Relaxed structures: amorphous Al0.9Y0.1O1.09N0.27 on 4H-SiC

The learned potential PET-MAD made the insulator by melting and quenching. DFT then relaxed each cell, the stacks only partly.

A periodic stack with two interfaces, and hydrogen caps where the channel is cut (Al45C120H24N16O63Si120Y5), relaxed in r2SCAN:
393
Lattice="9.2284 5.328 0 -9.2284 5.328 0 0 0 45.0177" pbc="T T T"
Si -1.518 2.672 0.01
Si 1.561 2.69 0.045
Si 6.193 5.313 0.02
Si -4.577 2.646 0.074
Si 3.092 5.331 0.079
C 0.019 1.777 0.626
C -4.629 4.435 0.585
C -1.538 4.448 0.615
C 4.637 4.439 0.634
C -7.692 4.453 0.6
C 1.545 4.463 0.646
C -6.133 7.105 0.636
C -3.054 7.093 0.613
C 0.026 7.127 0.579
C 3.095 7.111 0.64
C -1.503 9.765 0.584
C -3.047 1.767 0.652
Si -3.069 1.772 2.529
Si 0.004 1.77 2.506
Si -7.695 4.445 2.498
Si -4.619 4.441 2.505
Si -1.539 4.443 2.502
Si 1.537 4.443 2.527
Si 4.62 4.436 2.518
Si -6.149 7.101 2.517
Si -3.071 7.099 2.498
Si 0.003 7.11 2.494
Si 3.078 7.107 2.527
Si -1.528 9.768 2.496
C -1.538 0.888 3.142
C 1.538 0.888 3.142
C -6.152 3.552 3.142
C -3.076 3.552 3.142
C 0 3.552 3.142
C 3.076 3.552 3.142
C 6.152 3.552 3.142
C -4.614 6.216 3.142
C -1.538 6.216 3.142
C 1.538 6.216 3.142
C 4.614 6.216 3.142
C 0 8.88 3.142
Si -1.538 0.888 5.036
Si 1.538 0.888 5.036
Si -6.152 3.552 5.036
Si -3.076 3.552 5.036
Si 0 3.552 5.036
Si 3.076 3.552 5.036
Si 6.152 3.552 5.036
Si -4.614 6.216 5.036
Si -1.538 6.216 5.036
Si 1.538 6.216 5.036
Si 4.614 6.216 5.036
Si 0 8.88 5.036
C -3.076 1.776 5.666
C 0 1.776 5.666
C 3.076 1.776 5.666
C -7.69 4.44 5.666
C -4.614 4.44 5.666
C -1.538 4.44 5.666
C 1.538 4.44 5.666
C 4.614 4.44 5.666
C 7.69 4.44 5.666
C -3.076 7.104 5.666
C 0 7.104 5.666
C 3.076 7.104 5.666
Si -3.076 1.776 7.554
Si 0 1.776 7.554
Si 3.076 1.776 7.554
Si -7.69 4.44 7.554
Si -4.614 4.44 7.554
Si -1.538 4.44 7.554
Si 1.538 4.44 7.554
Si 4.614 4.44 7.554
Si 7.69 4.44 7.554
Si -3.076 7.104 7.554
Si 0 7.104 7.554
Si 3.076 7.104 7.554
C 0 0 8.178
C -4.614 2.664 8.178
C -1.538 2.664 8.178
C 1.538 2.664 8.178
C 4.614 2.664 8.178
C -6.152 5.328 8.178
C -3.076 5.328 8.178
C 0 5.328 8.178
C 3.076 5.328 8.178
C 6.152 5.328 8.178
C -1.538 7.992 8.178
C 1.538 7.992 8.178
Si 0 0 10.071
Si -4.614 2.664 10.071
Si -1.538 2.664 10.071
Si 1.538 2.664 10.071
Si 4.614 2.664 10.071
Si -6.152 5.328 10.071
Si -3.076 5.328 10.071
Si 0 5.328 10.071
Si 3.076 5.328 10.071
Si 6.152 5.328 10.071
Si -1.538 7.992 10.071
Si 1.538 7.992 10.071
C -3.076 1.776 10.702
C 0 1.776 10.702
C 3.076 1.776 10.702
C -7.69 4.44 10.702
C -4.614 4.44 10.702
C -1.538 4.44 10.702
C 1.538 4.44 10.702
C 4.614 4.44 10.702
C 7.69 4.44 10.702
C -3.076 7.104 10.702
C 0 7.104 10.702
C 3.076 7.104 10.702
H -3.076 1.776 11.772
H 0 1.776 11.772
H 3.076 1.776 11.772
H -7.69 4.44 11.772
H -4.614 4.44 11.772
H -1.538 4.44 11.772
H 1.538 4.44 11.772
H 4.614 4.44 11.772
H 7.69 4.44 11.772
H -3.076 7.104 11.772
H 0 7.104 11.772
H 3.076 7.104 11.772
H -3.076 1.776 15.632
H 0 1.776 15.632
H 3.076 1.776 15.632
H -7.69 4.44 15.632
H -4.614 4.44 15.632
H -1.538 4.44 15.632
H 1.538 4.44 15.632
H 4.614 4.44 15.632
H 7.69 4.44 15.632
H -3.076 7.104 15.632
H 0 7.104 15.632
H 3.076 7.104 15.632
C -3.076 1.776 16.702
C 0 1.776 16.702
C 3.076 1.776 16.702
C -7.69 4.44 16.702
C -4.614 4.44 16.702
C -1.538 4.44 16.702
C 1.538 4.44 16.702
C 4.614 4.44 16.702
C 7.69 4.44 16.702
C -3.076 7.104 16.702
C 0 7.104 16.702
C 3.076 7.104 16.702
Si 0 0 17.333
Si -4.614 2.664 17.333
Si -1.538 2.664 17.333
Si 1.538 2.664 17.333
Si 4.614 2.664 17.333
Si -6.152 5.328 17.333
Si -3.076 5.328 17.333
Si 0 5.328 17.333
Si 3.076 5.328 17.333
Si 6.152 5.328 17.333
Si -1.538 7.992 17.333
Si 1.538 7.992 17.333
C 0 0 19.227
C -4.614 2.664 19.227
C -1.538 2.664 19.227
C 1.538 2.664 19.227
C 4.614 2.664 19.227
C -6.152 5.328 19.227
C -3.076 5.328 19.227
C 0 5.328 19.227
C 3.076 5.328 19.227
C 6.152 5.328 19.227
C -1.538 7.992 19.227
C 1.538 7.992 19.227
Si -3.076 1.776 19.85
Si 0 1.776 19.85
Si 3.076 1.776 19.85
Si -7.69 4.44 19.85
Si -4.614 4.44 19.85
Si -1.538 4.44 19.85
Si 1.538 4.44 19.85
Si 4.614 4.44 19.85
Si 7.69 4.44 19.85
Si -3.076 7.104 19.85
Si 0 7.104 19.85
Si 3.076 7.104 19.85
C -3.076 1.776 21.738
C 0 1.776 21.738
C 3.076 1.776 21.738
C -7.69 4.44 21.738
C -4.614 4.44 21.738
C -1.538 4.44 21.738
C 1.538 4.44 21.738
C 4.614 4.44 21.738
C 7.69 4.44 21.738
C -3.076 7.104 21.738
C 0 7.104 21.738
C 3.076 7.104 21.738
Si -1.538 0.888 22.369
Si 1.538 0.888 22.369
Si -6.152 3.552 22.369
Si -3.076 3.552 22.369
Si 0 3.552 22.369
Si 3.076 3.552 22.369
Si 6.152 3.552 22.369
Si -4.614 6.216 22.369
Si -1.538 6.216 22.369
Si 1.538 6.216 22.369
Si 4.614 6.216 22.369
Si 0 8.88 22.369
C -1.538 0.888 24.262
C 1.538 0.888 24.262
C -6.152 3.552 24.262
C -3.076 3.552 24.262
C 0 3.552 24.262
C 3.076 3.552 24.262
C 6.152 3.552 24.262
C -4.614 6.216 24.262
C -1.538 6.216 24.262
C 1.538 6.216 24.262
C 4.614 6.216 24.262
C 0 8.88 24.262
Si -3.067 1.78 24.881
Si -0.003 1.778 24.917
Si -4.62 4.442 24.89
Si -1.541 4.432 24.886
Si 1.53 4.436 24.897
Si 4.614 4.442 24.866
Si 7.689 4.442 24.918
Si -6.155 7.089 24.927
Si -3.084 7.099 24.9
Si -0.004 7.102 24.883
Si 3.075 7.108 24.878
Si 1.536 9.763 24.886
C 4.6 4.455 26.738
C -3.061 1.788 26.751
C -0.006 1.777 26.806
C -4.637 4.434 26.783
C -1.558 4.426 26.757
C 1.515 4.438 26.795
C -3.116 7.095 26.805
C -0.022 7.094 26.763
C 3.07 7.115 26.771
C 1.516 9.734 26.767
C 7.675 4.441 26.86
C -6.165 7.064 26.865
Si 3.055 5.333 27.318
Si -4.587 2.656 27.368
Si 4.581 2.701 27.398
Si -9.203 5.338 27.432
Si -3.091 5.293 27.387
Si -0.047 5.318 27.38
Si 6.121 5.372 27.364
Si -1.568 7.958 27.429
Si 1.508 7.96 27.373
Si -1.532 2.673 27.483
Si 1.526 2.659 27.492
Si -6.197 5.244 27.46
O -4.482 2.68 29.002
O 4.616 2.972 29.033
O -8.961 5.347 29.044
O -0.245 5.383 29.017
O 3.167 5.395 28.97
O 5.916 5.566 29.026
O -1.585 7.753 29.042
O 1.554 2.699 29.088
O -6.289 4.852 29.124
O -3.094 5.172 29.054
O 1.455 7.856 29.072
N -1.56 2.76 29.21
Al 4.616 4.586 29.933
Al -1.557 4.506 30.021
Al -2.57 1.513 30.13
Al -5.085 3.913 30.09
Al 2.538 6.553 30.213
Al -0.276 7.031 30.156
Al 1.18 9.638 30.162
Y -3.448 6.945 30.465
Y 0.399 2.012 30.734
O -0.135 8.692 30.936
O 5.95 4.038 31.021
O 7.851 5.979 31.119
O -1.525 6.07 31.087
O 1.084 6.212 31.068
O 3.195 8.03 31.055
O -4.55 5.038 31.302
O 3.793 5.559 31.267
O -3.467 2.113 31.62
O -7.819 5.427 31.598
Al -1.531 9.617 31.558
O -1.197 3.657 31.681
O -4.813 7.689 31.963
Al 4.162 6.99 32.223
O 1.498 3.206 32.333
Al 5.462 3.581 32.748
Al -2.373 2.915 32.808
Y 0.296 5.159 32.75
Al 3.004 2.631 32.952
Al -5.107 4.89 32.961
N -2.043 8.821 33.123
O -6.462 3.743 33.393
Al -7.654 5.183 33.364
N -3.772 3.907 33.768
N -6.166 6.295 33.809
O 4.08 3.878 33.872
O -1.543 1.933 33.967
O 4.063 6.618 34.031
O 0.544 7.18 33.95
Al -0.829 8.314 34.302
Al 1.766 8.264 34.632
O -1.187 4.931 34.744
O 1.631 4.888 34.715
N 0.545 9.754 34.705
Al 3.348 5.079 34.935
Al -4.58 2.71 35.056
Al -2.86 4.655 35.171
Al -5.668 6.616 35.522
Al -1.396 2.053 35.666
Al 0.243 4.612 35.722
O -4.054 5.866 35.964
N -1.381 8.258 36.044
N -2.985 3 36.13
N 3.037 8.168 36.138
O 0.181 2.863 36.182
O 3.105 2.86 36.254
Al -0.419 9.763 36.312
O 3.652 5.355 36.718
O -6.802 5.903 36.685
O 8.025 5.981 36.841
O 0.086 5.662 37.126
Al 1.548 2.189 37.189
Al -6.856 4.251 37.221
Al -0.965 7.157 37.327
Al 3.317 6.908 37.632
Al 3.626 3.774 37.749
Al -3.943 6.021 37.75
O 0.685 9.336 37.653
Al -3.178 2.997 37.913
O -2.302 6.312 38.131
O -4.959 7.252 38.417
N 1.884 3.674 38.535
O -4.043 4.458 38.496
Al -0.961 1.063 38.6
O 0.8 1.287 38.659
O -1.591 2.751 38.689
Al 0.872 5.229 38.653
N 4.823 7.21 38.688
O 1.909 6.678 38.801
O -6.457 3.751 38.881
O 4.751 4.202 39.106
O -0.511 7.672 39.06
Al 1.097 8.431 39.245
Al 5.425 5.757 39.656
Al -4.903 3.453 39.752
O 7.25 5.538 39.797
Al -1.695 6.602 39.783
Al 1.52 2.393 39.868
O -0.525 5.17 39.961
Al -4.508 7.938 40.003
Al -1.323 3.518 40.304
O -3.015 3.544 40.833
N -2.943 7.405 40.827
O 3.08 2.222 40.863
O 0.87 9.136 40.898
N 0.162 2.742 41.036
O 4.562 5.941 41.118
O -5.496 3.906 41.386
Y -1.259 9.604 41.775
Y 1.445 4.64 42.13
Al 2.069 9.416 42.23
Al -3.89 3.909 42.325
Al -3.102 7.032 42.635
Al 0.006 1.926 42.691
Al 3.102 1.87 42.677
Al 4.684 6.109 42.766
N 0.038 0.101 43.143
N -3.187 5.297 43.238
N 1.599 2.714 43.333
O -6.337 5.452 43.288
N -4.595 7.886 43.282
O -1.673 7.98 43.324
O -1.448 2.618 43.404
O 6.141 5.332 43.376
O 0.065 5.368 43.383
O 3.173 5.414 43.425
O 4.789 7.834 43.396
O 1.745 8.128 43.358
Si 0.018 0.017 44.894
Si -3.078 5.309 44.942
Si -6.178 5.343 45.013
Si -0.004 5.344 45.011
Si -4.589 7.989 44.982
Si -1.529 7.989 44.999
Si 1.581 8.015 44.976

A periodic stack with two interfaces, and hydrogen caps where the channel is cut (Al45C120H24N16O63Si120Y5), relaxed in r2SCAN:
393
Lattice="9.2284 5.328 0 -9.2284 5.328 0 0 0 45.4023" pbc="T T T"
Si 0.032 5.332 0.024
Si -4.667 7.941 0.047
Si -1.514 7.965 0.02
Si -0.015 10.628 0.019
Si 3.095 5.331 0.071
C -0.003 1.758 0.581
C -4.585 4.421 0.567
C -1.51 4.412 0.593
C -6.186 7.042 0.619
C 6.147 7.037 0.585
C -3.066 7.108 0.621
C 0.006 7.093 0.632
C 3.085 7.114 0.622
C -1.541 9.734 0.621
C 1.524 9.739 0.595
C 1.551 4.449 0.653
C 4.593 4.403 0.665
Si 0.002 1.772 2.495
Si -4.609 4.436 2.481
Si -1.53 4.431 2.502
Si 1.541 4.44 2.527
Si 4.611 4.436 2.532
Si -6.162 7.087 2.503
Si -3.073 7.106 2.515
Si 0.002 7.103 2.528
Si 3.079 7.11 2.513
Si 6.149 7.09 2.492
Si -1.542 9.762 2.52
Si 1.537 9.764 2.503
C -1.538 0.888 3.142
C 1.538 0.888 3.142
C -6.152 3.552 3.142
C -3.076 3.552 3.142
C 0 3.552 3.142
C 3.076 3.552 3.142
C 6.152 3.552 3.142
C -4.614 6.216 3.142
C -1.538 6.216 3.142
C 1.538 6.216 3.142
C 4.614 6.216 3.142
C 0 8.88 3.142
Si -1.538 0.888 5.036
Si 1.538 0.888 5.036
Si -6.152 3.552 5.036
Si -3.076 3.552 5.036
Si 0 3.552 5.036
Si 3.076 3.552 5.036
Si 6.152 3.552 5.036
Si -4.614 6.216 5.036
Si -1.538 6.216 5.036
Si 1.538 6.216 5.036
Si 4.614 6.216 5.036
Si 0 8.88 5.036
C -3.076 1.776 5.666
C 0 1.776 5.666
C 3.076 1.776 5.666
C -7.69 4.44 5.666
C -4.614 4.44 5.666
C -1.538 4.44 5.666
C 1.538 4.44 5.666
C 4.614 4.44 5.666
C 7.69 4.44 5.666
C -3.076 7.104 5.666
C 0 7.104 5.666
C 3.076 7.104 5.666
Si -3.076 1.776 7.554
Si 0 1.776 7.554
Si 3.076 1.776 7.554
Si -7.69 4.44 7.554
Si -4.614 4.44 7.554
Si -1.538 4.44 7.554
Si 1.538 4.44 7.554
Si 4.614 4.44 7.554
Si 7.69 4.44 7.554
Si -3.076 7.104 7.554
Si 0 7.104 7.554
Si 3.076 7.104 7.554
C 0 0 8.178
C -4.614 2.664 8.178
C -1.538 2.664 8.178
C 1.538 2.664 8.178
C 4.614 2.664 8.178
C -6.152 5.328 8.178
C -3.076 5.328 8.178
C 0 5.328 8.178
C 3.076 5.328 8.178
C 6.152 5.328 8.178
C -1.538 7.992 8.178
C 1.538 7.992 8.178
Si 0 0 10.071
Si -4.614 2.664 10.071
Si -1.538 2.664 10.071
Si 1.538 2.664 10.071
Si 4.614 2.664 10.071
Si -6.152 5.328 10.071
Si -3.076 5.328 10.071
Si 0 5.328 10.071
Si 3.076 5.328 10.071
Si 6.152 5.328 10.071
Si -1.538 7.992 10.071
Si 1.538 7.992 10.071
C -3.076 1.776 10.702
C 0 1.776 10.702
C 3.076 1.776 10.702
C -7.69 4.44 10.702
C -4.614 4.44 10.702
C -1.538 4.44 10.702
C 1.538 4.44 10.702
C 4.614 4.44 10.702
C 7.69 4.44 10.702
C -3.076 7.104 10.702
C 0 7.104 10.702
C 3.076 7.104 10.702
H -3.076 1.776 11.772
H 0 1.776 11.772
H 3.076 1.776 11.772
H -7.69 4.44 11.772
H -4.614 4.44 11.772
H -1.538 4.44 11.772
H 1.538 4.44 11.772
H 4.614 4.44 11.772
H 7.69 4.44 11.772
H -3.076 7.104 11.772
H 0 7.104 11.772
H 3.076 7.104 11.772
H -3.076 1.776 15.632
H 0 1.776 15.632
H 3.076 1.776 15.632
H -7.69 4.44 15.632
H -4.614 4.44 15.632
H -1.538 4.44 15.632
H 1.538 4.44 15.632
H 4.614 4.44 15.632
H 7.69 4.44 15.632
H -3.076 7.104 15.632
H 0 7.104 15.632
H 3.076 7.104 15.632
C -3.076 1.776 16.702
C 0 1.776 16.702
C 3.076 1.776 16.702
C -7.69 4.44 16.702
C -4.614 4.44 16.702
C -1.538 4.44 16.702
C 1.538 4.44 16.702
C 4.614 4.44 16.702
C 7.69 4.44 16.702
C -3.076 7.104 16.702
C 0 7.104 16.702
C 3.076 7.104 16.702
Si 0 0 17.333
Si -4.614 2.664 17.333
Si -1.538 2.664 17.333
Si 1.538 2.664 17.333
Si 4.614 2.664 17.333
Si -6.152 5.328 17.333
Si -3.076 5.328 17.333
Si 0 5.328 17.333
Si 3.076 5.328 17.333
Si 6.152 5.328 17.333
Si -1.538 7.992 17.333
Si 1.538 7.992 17.333
C 0 0 19.227
C -4.614 2.664 19.227
C -1.538 2.664 19.227
C 1.538 2.664 19.227
C 4.614 2.664 19.227
C -6.152 5.328 19.227
C -3.076 5.328 19.227
C 0 5.328 19.227
C 3.076 5.328 19.227
C 6.152 5.328 19.227
C -1.538 7.992 19.227
C 1.538 7.992 19.227
Si -3.076 1.776 19.85
Si 0 1.776 19.85
Si 3.076 1.776 19.85
Si -7.69 4.44 19.85
Si -4.614 4.44 19.85
Si -1.538 4.44 19.85
Si 1.538 4.44 19.85
Si 4.614 4.44 19.85
Si 7.69 4.44 19.85
Si -3.076 7.104 19.85
Si 0 7.104 19.85
Si 3.076 7.104 19.85
C -3.076 1.776 21.738
C 0 1.776 21.738
C 3.076 1.776 21.738
C -7.69 4.44 21.738
C -4.614 4.44 21.738
C -1.538 4.44 21.738
C 1.538 4.44 21.738
C 4.614 4.44 21.738
C 7.69 4.44 21.738
C -3.076 7.104 21.738
C 0 7.104 21.738
C 3.076 7.104 21.738
Si -1.538 0.888 22.369
Si 1.538 0.888 22.369
Si -6.152 3.552 22.369
Si -3.076 3.552 22.369
Si 0 3.552 22.369
Si 3.076 3.552 22.369
Si 6.152 3.552 22.369
Si -4.614 6.216 22.369
Si -1.538 6.216 22.369
Si 1.538 6.216 22.369
Si 4.614 6.216 22.369
Si 0 8.88 22.369
C -1.538 0.888 24.262
C 1.538 0.888 24.262
C -6.152 3.552 24.262
C -3.076 3.552 24.262
C 0 3.552 24.262
C 3.076 3.552 24.262
C 6.152 3.552 24.262
C -4.614 6.216 24.262
C -1.538 6.216 24.262
C 1.538 6.216 24.262
C 4.614 6.216 24.262
C 0 8.88 24.262
Si -3.075 1.778 24.866
Si -0.008 1.781 24.876
Si 3.084 1.793 24.903
Si -7.687 4.443 24.886
Si -4.614 4.445 24.875
Si -1.535 4.439 24.917
Si 1.536 4.444 24.919
Si 4.615 4.441 24.899
Si -3.076 7.099 24.927
Si 0.004 7.109 24.925
Si 3.072 7.101 24.902
Si -1.537 9.762 24.87
C -3.077 1.793 26.732
C -4.623 4.46 26.742
C -1.535 9.762 26.732
C -0.024 1.786 26.751
C 3.087 1.841 26.811
C -1.531 4.44 26.814
C -7.674 4.477 26.796
C 1.534 4.461 26.824
C 4.629 4.473 26.796
C -3.074 7.098 26.841
C 0.022 7.135 26.845
C 3.075 7.111 26.817
Si -0.034 0.02 27.326
Si -4.604 2.689 27.344
Si -6.111 5.396 27.339
Si 6.186 5.36 27.327
Si -1.552 2.657 27.397
Si 1.487 2.683 27.413
Si 3.082 5.331 27.447
Si 1.566 8.028 27.443
Si 4.647 2.727 27.492
Si -3.082 5.297 27.46
Si -0.011 5.352 27.511
Si -1.529 7.997 27.461
O -0.01 0.011 28.988
O 1.305 2.643 29.017
O -4.502 2.723 28.974
O 6.372 5.315 28.98
O -6.178 5.523 29.035
O -1.735 2.489 29.059
O -3.213 5.047 29.059
O -0.088 5.43 29.102
O 3.137 5.368 29.101
O -1.61 8.115 29.086
O 1.74 8.282 29.122
N 4.717 2.886 29.253
Al -7.738 4.643 29.634
Al 6.321 3.699 29.832
Al -3.083 3.417 29.931
Al -5.247 6.798 30.145
Al 7.413 6.286 30.239
Al 3.061 4.186 30.481
Al 1.166 1.874 30.573
Y 3.416 7.217 30.558
O 2.779 2.509 31.02
O 5.964 7.052 31.066
N -7.64 5.446 31.233
Y -0.451 5.495 31.208
O -0.446 1.545 31.299
O -2.235 4.224 31.306
O 1.609 4.778 31.308
N 6.784 4.518 31.437
O -4.964 3.685 31.546
O -4.665 6.08 31.627
O 3.964 5.303 31.735
Al -6.102 5.02 32.091
Al -3.62 4.72 32.189
Al 5.633 5.738 32.274
O 1.986 7.307 32.32
O -1.75 6.961 32.421
Al 0.248 0.398 32.647
Al -1.728 8.711 32.651
Al 2.13 5.551 32.876
O -0.114 9.296 32.963
O 0.41 5.337 33.435
Al 1.424 8.528 33.476
N -6.692 4.647 33.708
N -3.536 5.042 33.967
Al -2.457 6.608 34.015
O -0.371 1.229 34.05
N 5.877 6.004 34.199
O -2.674 8.404 34.253
N 2.96 5.444 34.544
Al -5.311 4.654 34.916
Al -1.753 1.391 35.046
O 0.998 7.633 35.026
Al 0.407 5.872 35.078
Al 4.324 6.522 35.151
Al 6.071 4.418 35.297
O 3.814 8.194 35.335
O -1.431 5.949 35.361
O 2.493 2.319 35.587
Al 2.731 4.008 35.62
Al -2.645 4.607 35.563
Al 2.197 8.33 36.141
O 7.413 5.237 36.234
N -1.951 3.019 36.29
O 4.602 4.064 36.349
O -6.98 4.713 36.282
O -4.176 5.228 36.321
N 1.01 4.698 36.511
Al -7.266 6.389 36.601
O 4.959 6.526 37.009
Al -0.203 3.348 37.093
O 0.328 1.543 37.271
O 2.038 7.461 37.62
Al -3.24 2.489 37.786
Al 8.282 5.574 37.76
Al 4.638 5 37.865
Al 1.498 5.815 37.923
Al -4.522 5.459 38.012
O -6.238 6.278 38.082
O -0.327 9.486 38.637
N -4.25 3.757 38.71
O 3.027 5.153 38.716
N -1.993 1.405 38.857
O -0.272 3.828 38.913
O -3.505 6.718 38.855
O 0.302 6.412 39.148
O 5.702 4.485 39.173
Y 1.423 8.413 39.571
Al -0.709 2.34 39.747
Al -6.856 6.676 39.664
Y -1.721 8.117 39.872
O 3.278 2.8 40.058
Al 6.416 5.746 40.226
Al -4.482 7.155 40.235
O 0.758 1.41 40.271
Al -0.058 5.096 40.325
Al -4.764 4.065 40.406
Al 3.001 4.489 40.402
O -5.563 5.707 40.457
O 7.505 4.774 41.234
O 3.073 8.562 41.178
O -1.217 2.937 41.306
N 1.47 4.862 41.261
O 0.139 8.202 41.313
O 5.685 6.862 41.421
O -1.125 5.986 41.483
N -3.334 7.574 41.54
O -3.487 4.384 41.581
O 4.278 4.722 41.631
Al -2.776 5.917 42.167
Al -2.792 2.912 42.344
Y 0.222 1.744 42.5
Al 5.119 3.482 42.634
Al 0.02 7.091 42.686
Al 4.706 6.093 42.796
Al 3.059 8.734 42.945
Al -1.52 9.716 42.926
Al 1.662 4.583 43.025
N 6.046 4.933 43.626
N 4.617 7.835 43.575
O -1.653 2.545 43.72
N 1.5 2.914 43.687
O -6.232 4.996 43.708
O 9.036 5.266 43.737
O 1.552 7.918 43.682
O -1.269 8.05 43.704
O -2.803 5.448 43.81
O 3.121 5.384 43.794
O 0.28 5.573 43.764
O -4.801 7.873 43.858
Si -6.152 5.271 45.324
Si 4.644 7.955 45.321
Si -1.564 2.622 45.372
Si 1.553 2.682 45.357
Si 6.119 5.219 45.369
Si -3.037 5.337 45.391
Si 1.54 7.962 45.39
